Relaxed structures from a DFT study of interstitial H at the intrinsic stacking fault on (111) in AlN (F-43m)

They can include metastable forms and reference structures, such as a clean host or a free molecule. Learned potentials proposed many of the starting structures, and made any amorphous part.

A guest at one site (Al132HN132, charge +1), relaxed in r2SCAN:
265
Lattice="9.2705 -5.3523 0 0 10.7047 0 0 0 27.7095" pbc="T T T"
Al 7.718 -2.676 0.015
Al 3.083 0.001 0.016
Al 6.174 0.001 0.017
Al 9.264 -0.001 0.015
Al 1.539 2.677 0.016
Al 4.629 2.677 0.017
Al 7.718 2.676 0.015
Al 3.083 5.353 0.017
Al 6.173 5.353 0.015
Al 9.264 5.353 0.015
Al 1.538 8.029 0.015
Al 4.627 8.03 0.015
N 7.716 -2.677 1.917
N 3.081 0 1.918
N 6.172 -0.001 1.918
N 9.262 -0.003 1.915
N 1.537 2.675 1.918
N 4.627 2.676 1.919
N 7.717 2.675 1.916
N 3.081 5.352 1.918
N 6.171 5.352 1.916
N 9.262 5.352 1.917
N 1.536 8.028 1.917
N 4.624 8.03 1.915
Al 9.262 -3.568 2.531
Al 4.626 -0.892 2.534
Al 7.716 -0.894 2.534
Al 3.082 1.784 2.534
Al 6.172 1.783 2.535
Al 9.262 1.779 2.529
Al 1.537 4.459 2.534
Al 4.626 4.46 2.535
Al 7.716 4.459 2.529
Al 3.08 7.136 2.534
Al 6.168 7.138 2.529
Al 1.537 9.812 2.531
N 9.26 -3.571 4.438
N 4.623 -0.892 4.438
N 7.714 -0.896 4.437
N 3.081 1.783 4.44
N 6.171 1.782 4.439
N 9.26 1.774 4.431
N 1.535 4.457 4.438
N 4.625 4.46 4.439
N 7.715 4.459 4.435
N 3.078 7.135 4.437
N 6.163 7.139 4.431
N 1.534 9.811 4.438
Al 1.539 0.893 5.044
Al 9.26 3.553 5.03
Al 7.703 6.25 5.03
Al 6.168 -1.783 5.054
Al 9.26 -1.784 5.053
Al 4.626 0.891 5.054
Al 7.714 0.887 5.053
Al 3.081 3.568 5.054
Al 6.169 3.566 5.053
Al 1.536 6.24 5.054
Al 4.621 6.244 5.053
Al 3.081 8.918 5.053
N 9.258 3.548 6.941
N 7.697 6.25 6.941
N 6.168 -1.784 6.958
N 9.258 -1.786 6.958
N 1.522 0.883 6.97
N 4.622 0.891 6.959
N 7.715 0.888 6.958
N 3.079 3.564 6.959
N 6.171 3.567 6.958
N 1.536 6.241 6.958
N 4.623 6.244 6.958
N 3.079 8.918 6.958
Al 9.218 5.326 7.433
Al 7.712 -2.667 7.575
Al 3.09 -0.01 7.573
Al 6.17 0 7.578
Al 9.261 0 7.579
Al 1.533 2.688 7.573
Al 4.625 2.675 7.579
Al 7.71 2.666 7.571
Al 3.081 5.35 7.578
Al 6.16 5.351 7.571
Al 1.542 8.019 7.575
Al 4.626 8.027 7.579
H 0.924 0.538 9.063
N 0.089 0.056 9.447
N 4.631 -2.671 9.479
N 7.707 -2.657 9.48
N 3.074 0 9.483
N 6.176 0.017 9.477
N 9.269 0 9.479
N 1.533 2.669 9.483
N 4.637 2.682 9.478
N 7.744 2.7 9.473
N 3.098 5.347 9.477
N 6.206 5.364 9.473
N 1.548 8.01 9.48
Al 6.17 -3.556 10.116
Al 4.644 -0.886 10.113
Al 7.715 -0.867 10.114
Al 3.099 1.794 10.122
Al 6.183 1.796 10.11
Al 1.55 4.472 10.113
Al 4.643 4.463 10.11
Al 7.707 4.454 10.114
Al 0.001 7.128 10.116
Al 3.103 7.121 10.114
Al 9.231 -3.443 10.181
Al 1.63 9.723 10.181
N 6.184 -3.561 12.003
N 1.554 -0.893 12.026
N 4.639 -0.884 12.002
N 7.729 -0.883 12.003
N 0 1.799 12.026
N 3.094 1.791 12.004
N 6.189 1.797 11.998
N 1.55 4.466 12.002
N 4.646 4.469 11.998
N 7.751 4.48 11.981
N 0.004 7.143 12.003
N 3.095 7.142 12.003
Al 6.185 -1.775 12.643
Al 4.644 0.901 12.641
Al 7.729 0.9 12.643
Al 3.098 3.578 12.641
Al 6.189 3.578 12.635
Al 1.551 6.251 12.643
Al 4.64 6.25 12.643
Al 7.722 -4.448 12.652
Al 3.11 -1.786 12.659
Al 1.555 0.902 12.65
Al 0.004 3.593 12.659
Al 0.005 8.919 12.652
N 7.728 -4.455 14.522
N 3.096 -1.778 14.528
N 6.184 -1.777 14.519
N 1.549 0.899 14.521
N 4.64 0.9 14.517
N 7.729 0.899 14.519
N 0.004 3.578 14.528
N 3.096 3.576 14.517
N 6.19 3.578 14.511
N 1.549 6.252 14.519
N 4.639 6.251 14.519
N 0.002 8.927 14.522
Al 6.182 -3.561 15.15
Al 3.096 1.792 15.148
Al 6.185 1.793 15.146
Al 4.641 4.467 15.146
Al 0.003 7.141 15.15
Al 1.549 -0.886 15.151
Al 4.642 -0.883 15.151
Al 7.727 -0.883 15.152
Al 0.003 1.792 15.151
Al 1.552 4.468 15.151
Al 7.729 4.467 15.153
Al 3.094 7.141 15.152
N 6.182 -3.562 17.027
N 1.547 -0.886 17.027
N 4.638 -0.885 17.028
N 7.727 -0.885 17.028
N 0.002 1.79 17.027
N 3.092 1.79 17.025
N 6.183 1.792 17.024
N 1.548 4.466 17.028
N 4.639 4.466 17.024
N 7.727 4.466 17.028
N 0.002 7.142 17.027
N 3.092 7.142 17.028
Al 7.727 -4.454 17.653
Al 3.093 -1.778 17.652
Al 6.182 -1.778 17.653
Al 1.547 0.898 17.652
Al 4.638 0.899 17.652
Al 7.727 0.899 17.652
Al 0.002 3.575 17.652
Al 3.093 3.574 17.652
Al 6.182 3.574 17.653
Al 4.637 6.249 17.652
Al 1.547 6.25 17.653
Al 0.002 8.926 17.653
N 7.725 -4.456 19.541
N 3.09 -1.779 19.541
N 6.18 -1.78 19.542
N 1.545 0.897 19.541
N 4.635 0.897 19.54
N 7.725 0.897 19.541
N 0 3.573 19.541
N 3.09 3.573 19.54
N 6.18 3.573 19.541
N 1.545 6.249 19.542
N 4.635 6.249 19.541
N 0 8.925 19.541
Al 4.635 -2.672 20.172
Al 7.725 -2.671 20.172
Al 0 0.005 20.172
Al 3.09 0.005 20.172
Al 6.18 0.005 20.172
Al 1.545 2.681 20.172
Al 4.635 2.681 20.172
Al 7.725 2.681 20.172
Al -0.001 5.357 20.172
Al 3.09 5.357 20.172
Al 6.18 5.357 20.172
Al 1.545 8.033 20.172
N 9.268 -5.349 22.063
N 4.633 -2.673 22.063
N 7.723 -2.673 22.064
N 3.088 0.003 22.063
N 6.178 0.003 22.063
N 9.268 0.003 22.063
N 1.543 2.68 22.063
N 4.633 2.68 22.063
N 7.723 2.68 22.064
N 3.088 5.356 22.063
N 6.178 5.356 22.064
N 1.543 8.032 22.064
Al 6.178 -3.565 22.69
Al 9.268 -3.565 22.69
Al 1.543 -0.889 22.69
Al 4.633 -0.889 22.69
Al 7.723 -0.889 22.69
Al 3.088 1.787 22.69
Al 6.178 1.787 22.691
Al 9.268 1.787 22.69
Al 1.542 4.464 22.69
Al 4.633 4.464 22.691
Al 7.723 4.464 22.69
Al 3.087 7.14 22.69
N 6.176 -3.566 24.585
N 9.266 -3.566 24.585
N 1.54 -0.89 24.585
N 4.631 -0.89 24.585
N 7.721 -0.89 24.585
N 3.086 1.786 24.585
N 6.176 1.786 24.585
N 9.266 1.786 24.585
N 1.541 4.462 24.585
N 4.631 4.462 24.585
N 7.721 4.462 24.585
N 3.086 7.139 24.585
Al 7.721 -4.458 25.208
Al 3.085 -1.782 25.208
Al 6.176 -1.782 25.208
Al 9.266 -1.783 25.208
Al 1.54 0.894 25.208
Al 4.631 0.894 25.209
Al 7.721 0.894 25.208
Al 3.085 3.57 25.209
Al 6.175 3.57 25.208
Al 9.266 3.57 25.208
Al 1.54 6.246 25.208
Al 4.63 6.246 25.208
N 6.174 -1.783 27.106
N 9.264 -1.784 27.105
N 1.538 0.893 27.106
N 4.629 0.893 27.107
N 7.719 0.892 27.106
N 3.084 3.569 27.107
N 6.174 3.569 27.106
N 9.264 3.569 27.106
N 1.538 6.245 27.106
N 4.628 6.245 27.106
N 7.719 6.245 27.106
N 3.083 8.922 27.105

A guest at one site (Al132HN132, charge +1), relaxed in r2SCAN:
265
Lattice="9.2705 -5.3523 0 0 10.7047 0 0 0 27.7095" pbc="T T T"
Al 7.723 -2.679 0.02
Al 3.088 -0.003 0.02
Al 6.178 -0.003 0.02
Al 9.269 -0.003 0.02
Al 1.543 2.673 0.02
Al 4.634 2.673 0.02
Al 7.724 2.673 0.021
Al 3.088 5.349 0.02
Al 6.179 5.349 0.021
Al 9.269 5.349 0.02
Al 1.543 8.025 0.02
Al 4.633 8.025 0.02
N 7.721 -2.68 1.918
N 3.086 -0.005 1.918
N 6.176 -0.004 1.918
N 9.267 -0.004 1.918
N 1.541 2.672 1.918
N 4.632 2.672 1.918
N 7.722 2.672 1.919
N 3.087 5.347 1.918
N 6.177 5.348 1.919
N 9.267 5.348 1.918
N 1.541 8.024 1.918
N 4.632 8.024 1.918
Al 9.266 -3.573 2.537
Al 4.631 -0.897 2.537
Al 7.721 -0.896 2.537
Al 3.086 1.78 2.537
Al 6.177 1.78 2.538
Al 9.267 1.779 2.538
Al 1.541 4.456 2.537
Al 4.632 4.456 2.538
Al 7.722 4.456 2.539
Al 3.086 7.131 2.537
Al 6.176 7.132 2.538
Al 1.541 9.808 2.537
N 9.264 -3.573 4.438
N 4.629 -0.898 4.438
N 7.717 -0.896 4.437
N 3.084 1.779 4.438
N 6.175 1.779 4.439
N 9.265 1.778 4.439
N 1.539 4.454 4.438
N 4.63 4.454 4.439
N 7.72 4.455 4.44
N 3.085 7.128 4.437
N 6.175 7.131 4.439
N 1.539 9.806 4.438
Al 6.173 -1.79 5.055
Al 9.261 -1.788 5.05
Al 1.538 0.886 5.051
Al 4.63 0.887 5.053
Al 7.719 0.887 5.056
Al 3.085 3.563 5.053
Al 6.175 3.563 5.055
Al 9.265 3.562 5.056
Al 1.539 6.238 5.055
Al 4.63 6.238 5.056
Al 7.719 6.239 5.056
Al 3.084 8.911 5.05
N 6.171 -1.79 6.959
N 9.256 -1.786 6.953
N 1.538 0.886 6.956
N 4.627 0.886 6.959
N 7.717 0.887 6.959
N 3.083 3.561 6.959
N 6.174 3.562 6.961
N 9.264 3.562 6.96
N 1.537 6.236 6.959
N 4.629 6.236 6.959
N 7.718 6.239 6.96
N 3.083 8.906 6.953
Al 7.715 -2.681 7.575
Al 3.082 -0.02 7.551
Al 6.174 -0.008 7.574
Al 9.261 -0.004 7.575
Al 1.526 2.676 7.551
Al 4.632 2.672 7.565
Al 7.72 2.67 7.576
Al 3.082 5.347 7.574
Al 6.174 5.347 7.576
Al 9.262 5.345 7.574
Al 1.537 8.018 7.575
Al 4.629 8.019 7.575
N 7.716 -2.681 9.479
N 3.08 -0.025 9.462
N 6.172 -0.008 9.479
N 9.261 -0.005 9.479
N 1.52 2.677 9.462
N 4.616 2.663 9.49
N 7.715 2.67 9.481
N 3.081 5.346 9.479
N 6.172 5.343 9.481
N 9.264 5.346 9.48
N 1.538 8.019 9.479
N 4.629 8.02 9.479
Al 3.041 1.754 9.956
Al 9.253 -3.574 10.092
Al 4.635 -0.906 10.096
Al 7.719 -0.898 10.101
Al 6.183 1.77 10.094
Al 9.263 1.78 10.099
Al 1.535 4.464 10.096
Al 4.626 4.467 10.094
Al 7.718 4.454 10.101
Al 3.084 7.131 10.101
Al 6.175 7.129 10.099
Al 1.533 9.797 10.092
H 4.022 2.32 11.594
N 1.567 -0.874 11.994
N 4.642 -0.915 12
N 7.723 -0.891 12.001
N 0.029 1.791 11.994
N 3.182 1.835 11.963
N 6.166 1.779 12.005
N 9.269 1.796 11.998
N 4.625 4.447 12.005
N 1.53 4.475 12
N 7.729 4.46 12
N 3.092 7.131 12.001
N 6.192 7.126 11.998
Al 7.737 -4.463 12.631
Al 6.195 -1.805 12.635
Al 9.263 -1.775 12.637
Al 1.53 0.881 12.634
Al 7.737 0.895 12.634
Al 6.192 3.573 12.646
Al 4.645 6.25 12.634
Al 1.536 6.264 12.635
Al 0.005 8.929 12.631
Al 3.096 8.907 12.637
Al 4.723 0.796 12.702
Al 3.053 3.689 12.702
N 7.741 -4.457 14.511
N 3.099 -1.784 14.516
N 6.186 -1.784 14.515
N 1.574 0.907 14.493
N 4.645 0.885 14.541
N 7.731 0.897 14.514
N 0.006 3.573 14.516
N 3.091 3.577 14.541
N 6.187 3.57 14.522
N 1.55 6.247 14.515
N 4.644 6.244 14.514
N 0.012 8.929 14.511
Al 6.192 -3.569 15.144
Al 1.558 -0.89 15.141
Al 7.729 -0.889 15.146
Al 0.01 1.791 15.141
Al 7.737 4.465 15.145
Al 0.007 7.144 15.144
Al 3.097 7.135 15.146
Al 4.643 -0.908 15.164
Al 3.104 1.79 15.162
Al 6.197 1.79 15.159
Al 1.537 4.472 15.164
Al 4.65 4.469 15.159
N 6.188 -3.568 17.021
N 1.553 -0.886 17.018
N 4.642 -0.893 17.033
N 7.731 -0.891 17.023
N 0.011 1.785 17.018
N 3.098 1.787 17.03
N 6.188 1.786 17.03
N 1.549 4.464 17.033
N 4.642 4.463 17.03
N 7.732 4.462 17.021
N 0.006 7.14 17.021
N 3.096 7.138 17.023
Al 7.734 -4.459 17.65
Al 0.007 8.924 17.65
Al 3.094 -1.784 17.655
Al 6.189 -1.785 17.656
Al 1.552 0.894 17.657
Al 4.644 0.892 17.659
Al 7.734 0.893 17.654
Al 0.004 3.569 17.655
Al 3.096 3.572 17.659
Al 6.189 3.571 17.657
Al 1.55 6.249 17.656
Al 4.642 6.248 17.654
N 7.731 -4.459 19.537
N 3.093 -1.783 19.54
N 6.186 -1.784 19.541
N 1.55 0.893 19.54
N 4.64 0.893 19.543
N 7.731 0.892 19.54
N 0.004 3.567 19.54
N 3.095 3.569 19.543
N 6.186 3.569 19.541
N 1.55 6.246 19.541
N 4.64 6.246 19.54
N 0.005 8.922 19.537
Al 4.639 -2.675 20.175
Al 7.73 -2.677 20.175
Al 0.004 0 20.174
Al 3.095 0 20.176
Al 6.186 0 20.176
Al 1.549 2.677 20.176
Al 4.641 2.677 20.176
Al 7.731 2.677 20.174
Al 0.005 5.352 20.175
Al 3.095 5.354 20.176
Al 6.185 5.354 20.174
Al 1.549 8.029 20.175
N 4.638 -2.676 22.063
N 7.728 -2.677 22.063
N 0.003 -0.001 22.062
N 3.093 -0.001 22.064
N 6.184 -0.001 22.064
N 1.548 2.675 22.064
N 4.638 2.676 22.064
N 7.729 2.675 22.063
N 0.003 5.351 22.063
N 3.093 5.352 22.064
N 6.183 5.352 22.063
N 1.547 8.028 22.063
Al 6.183 -3.569 22.694
Al 1.547 -0.893 22.694
Al 4.638 -0.893 22.694
Al 7.728 -0.893 22.694
Al 0.002 1.783 22.694
Al 3.093 1.783 22.694
Al 6.183 1.783 22.694
Al 1.548 4.459 22.694
Al 4.638 4.46 22.694
Al 7.728 4.459 22.693
Al 0.003 7.135 22.694
Al 3.092 7.136 22.694
N 4.636 -0.894 24.585
N 7.726 -0.894 24.585
N 0.001 1.782 24.585
N 3.091 1.782 24.585
N 6.181 1.782 24.585
N 1.546 4.458 24.585
N 4.636 4.458 24.585
N 7.726 4.458 24.585
N 0.001 7.134 24.585
N 3.091 7.135 24.585
N 6.181 7.135 24.585
N 1.546 9.811 24.585
Al 6.181 -1.786 25.212
Al 1.545 0.89 25.212
Al 4.636 0.89 25.212
Al 7.726 0.89 25.212
Al 0 3.566 25.212
Al 3.091 3.566 25.212
Al 6.181 3.566 25.212
Al 1.545 6.242 25.212
Al 4.636 6.242 25.212
Al 7.726 6.242 25.212
Al 0 8.918 25.212
Al 3.09 8.919 25.212
N 6.179 -1.787 27.107
N 9.269 -1.787 27.107
N 1.543 0.889 27.107
N 4.634 0.889 27.107
N 7.724 0.889 27.107
N 3.089 3.565 27.107
N 6.179 3.565 27.107
N 9.269 3.565 27.107
N 1.544 6.241 27.107
N 4.634 6.241 27.107
N 7.724 6.241 27.107
N 3.089 8.917 27.107

A guest at one site (Al132HN132, charge +1), relaxed in r2SCAN:
265
Lattice="9.2705 -5.3523 0 0 10.7047 0 0 0 27.7095" pbc="T T T"
Al 4.634 -2.676 0.023
Al 7.725 -2.677 0.023
Al -0.001 0 0.023
Al 3.09 0 0.024
Al 6.18 0 0.023
Al 1.545 2.676 0.024
Al 4.635 2.676 0.023
Al 7.725 2.676 0.023
Al -0.001 5.352 0.023
Al 3.089 5.353 0.023
Al 6.18 5.352 0.023
Al 1.544 8.029 0.023
N 7.723 -2.677 1.915
N 3.088 0 1.915
N 6.178 -0.001 1.915
N 9.269 -0.001 1.915
N 1.543 2.675 1.915
N 4.633 2.676 1.915
N 7.723 2.675 1.915
N 3.088 5.352 1.915
N 6.178 5.352 1.915
N 9.268 5.352 1.915
N 1.543 8.028 1.915
N 4.633 8.028 1.915
Al 9.268 -3.569 2.542
Al 4.633 -0.893 2.542
Al 7.723 -0.893 2.542
Al 3.088 1.783 2.543
Al 6.178 1.783 2.542
Al 9.268 1.783 2.542
Al 1.543 4.459 2.542
Al 4.633 4.46 2.542
Al 7.723 4.459 2.542
Al 3.088 7.136 2.542
Al 6.178 7.136 2.542
Al 1.543 9.812 2.542
N 9.267 -3.57 4.437
N 4.632 -0.893 4.437
N 7.722 -0.894 4.437
N 3.087 1.783 4.438
N 6.177 1.783 4.437
N 9.267 1.783 4.437
N 1.542 4.459 4.437
N 4.632 4.459 4.437
N 7.722 4.459 4.437
N 3.087 7.135 4.437
N 6.177 7.135 4.437
N 1.542 9.811 4.437
Al 6.177 -1.786 5.061
Al 9.267 -1.786 5.061
Al 1.542 0.89 5.061
Al 4.632 0.891 5.061
Al 7.722 0.89 5.061
Al 3.087 3.567 5.061
Al 6.177 3.567 5.061
Al 9.267 3.567 5.061
Al 1.542 6.243 5.061
Al 4.632 6.243 5.061
Al 7.722 6.243 5.061
Al 3.087 8.919 5.061
N 6.175 -1.786 6.959
N 9.266 -1.787 6.959
N 1.54 0.89 6.96
N 4.63 0.89 6.96
N 7.721 0.89 6.959
N 3.086 3.566 6.96
N 6.175 3.566 6.96
N 9.266 3.566 6.959
N 1.54 6.242 6.959
N 4.631 6.242 6.959
N 7.721 6.242 6.959
N 3.085 8.919 6.959
Al 7.72 -2.678 7.578
Al 3.085 -0.002 7.579
Al 6.175 -0.002 7.579
Al 9.265 -0.002 7.578
Al 1.54 2.674 7.579
Al 4.63 2.674 7.58
Al 7.721 2.674 7.579
Al 3.085 5.35 7.579
Al 9.265 5.35 7.579
Al 6.176 5.35 7.579
Al 1.54 8.025 7.578
Al 4.63 8.026 7.578
N 7.718 -2.678 9.479
N 3.084 -0.003 9.482
N 6.174 -0.003 9.48
N 9.264 -0.003 9.479
N 1.539 2.673 9.482
N 4.629 2.673 9.483
N 7.72 2.674 9.48
N 3.084 5.349 9.48
N 6.175 5.349 9.48
N 9.264 5.349 9.48
N 1.539 8.024 9.479
N 4.629 8.025 9.479
Al 9.261 -3.571 10.094
Al 4.63 -0.897 10.095
Al 7.719 -0.895 10.097
Al 3.084 1.781 10.098
Al 6.176 1.781 10.097
Al 9.264 1.781 10.097
Al 1.537 4.459 10.095
Al 4.63 4.458 10.097
Al 7.719 4.457 10.098
Al 3.084 7.133 10.097
Al 6.174 7.133 10.097
Al 1.538 9.807 10.094
N 9.258 -3.57 11.997
N 4.629 -0.899 11.998
N 7.718 -0.895 12.001
N 3.081 1.779 12.012
N 6.176 1.781 12.001
N 9.263 1.78 12.001
N 1.536 4.459 11.998
N 4.63 4.458 12.001
N 7.718 4.456 12.003
N 3.083 7.132 12.001
N 6.173 7.133 12.001
N 1.537 9.804 11.997
Al 6.175 -1.789 12.617
Al 9.262 -1.786 12.615
Al 1.524 0.88 12.596
Al 4.637 0.881 12.604
Al 7.721 0.887 12.617
Al 3.081 3.575 12.604
Al 6.174 3.565 12.618
Al 9.262 3.562 12.617
Al 1.538 6.243 12.617
Al 4.628 6.244 12.617
Al 7.716 6.24 12.617
Al 3.084 8.915 12.615
N 6.175 -1.789 14.51
N 9.264 -1.787 14.51
N 1.518 0.877 14.495
N 4.627 0.883 14.503
N 7.719 0.887 14.512
N 3.078 3.566 14.503
N 6.17 3.562 14.516
N 9.263 3.564 14.511
N 1.538 6.242 14.51
N 4.628 6.242 14.512
N 7.718 6.24 14.511
N 3.084 8.917 14.51
Al 3.056 1.765 14.977
Al 9.255 -3.568 15.113
Al 4.631 -0.905 15.116
Al 7.718 -0.896 15.12
Al 6.18 1.776 15.111
Al 9.264 1.782 15.118
Al 1.531 4.464 15.116
Al 4.627 4.464 15.111
Al 7.719 4.457 15.12
Al 3.082 7.133 15.12
Al 6.175 7.132 15.118
Al 1.537 9.8 15.113
H 4.041 2.333 16.712
N 1.562 -0.872 17.007
N 4.638 -0.924 17.012
N 7.718 -0.892 17.012
N 0.026 1.789 17.007
N 3.173 1.832 16.967
N 6.154 1.776 17.014
N 9.262 1.797 17.009
N 4.615 4.442 17.014
N 1.518 4.48 17.012
N 7.724 4.46 17.01
N 3.086 7.13 17.012
N 6.187 7.123 17.009
Al 7.732 -4.464 17.632
Al 6.192 -1.809 17.637
Al 9.256 -1.778 17.639
Al 1.525 0.881 17.643
Al 7.73 0.893 17.633
Al 6.187 3.572 17.643
Al 4.638 6.248 17.633
Al 1.53 6.268 17.637
Al 0 8.929 17.632
Al 3.088 8.905 17.639
Al 4.719 0.781 17.706
Al 3.036 3.696 17.706
N 7.734 -4.458 19.522
N 3.092 -1.784 19.527
N 6.184 -1.785 19.527
N 1.568 0.905 19.511
N 4.641 0.884 19.549
N 7.726 0.895 19.524
N 0.001 3.57 19.527
N 3.086 3.578 19.549
N 6.181 3.569 19.526
N 1.546 6.248 19.527
N 4.637 6.244 19.524
N 0.006 8.928 19.522
Al 4.638 -2.676 20.166
Al 7.728 -2.677 20.168
Al 0.005 0.004 20.161
Al 3.093 -0.009 20.178
Al 6.198 -0.009 20.184
Al 1.538 2.683 20.178
Al 4.643 2.681 20.173
Al 7.731 2.68 20.164
Al 0.001 5.355 20.166
Al 3.091 5.373 20.184
Al 6.186 5.356 20.164
Al 1.545 8.032 20.168
N 0.006 0.004 22.046
N 7.728 2.678 22.049
N 6.183 5.354 22.049
N 4.637 -2.674 22.052
N 7.728 -2.675 22.053
N 3.091 0.001 22.056
N 6.185 0 22.061
N 1.546 2.677 22.056
N 4.637 2.678 22.054
N 0.002 5.353 22.052
N 3.092 5.357 22.061
N 1.546 8.031 22.053
Al 6.182 -3.567 22.69
Al 1.546 -0.892 22.693
Al 4.638 -0.892 22.694
Al 7.73 -0.893 22.695
Al 0.001 1.785 22.693
Al 3.092 1.786 22.694
Al 6.185 1.787 22.692
Al 1.546 4.463 22.694
Al 4.639 4.463 22.692
Al 7.729 4.463 22.686
Al 0.002 7.138 22.69
Al 3.091 7.142 22.695
N 6.181 -3.567 24.577
N 1.545 -0.891 24.578
N 4.636 -0.891 24.579
N 7.727 -0.892 24.58
N 0.001 1.784 24.578
N 3.091 1.785 24.579
N 6.182 1.786 24.578
N 1.546 4.461 24.579
N 4.637 4.462 24.578
N 7.727 4.462 24.574
N 0 7.137 24.577
N 3.091 7.139 24.58
Al 7.726 -4.46 25.212
Al 3.09 -1.783 25.214
Al 6.181 -1.784 25.213
Al 1.546 0.893 25.213
Al 4.637 0.893 25.213
Al 7.726 0.893 25.213
Al 0.001 3.568 25.214
Al 3.091 3.569 25.213
Al 6.182 3.57 25.212
Al 1.545 6.246 25.213
Al 4.636 6.246 25.213
Al 0 8.921 25.212
N 7.725 -4.46 27.1
N 3.089 -1.784 27.102
N 6.18 -1.784 27.102
N 1.545 0.892 27.102
N 4.635 0.892 27.102
N 7.725 0.892 27.101
N 0 3.568 27.102
N 3.09 3.569 27.102
N 6.18 3.569 27.1
N 1.544 6.245 27.102
N 4.635 6.245 27.101
N -0.001 8.921 27.1
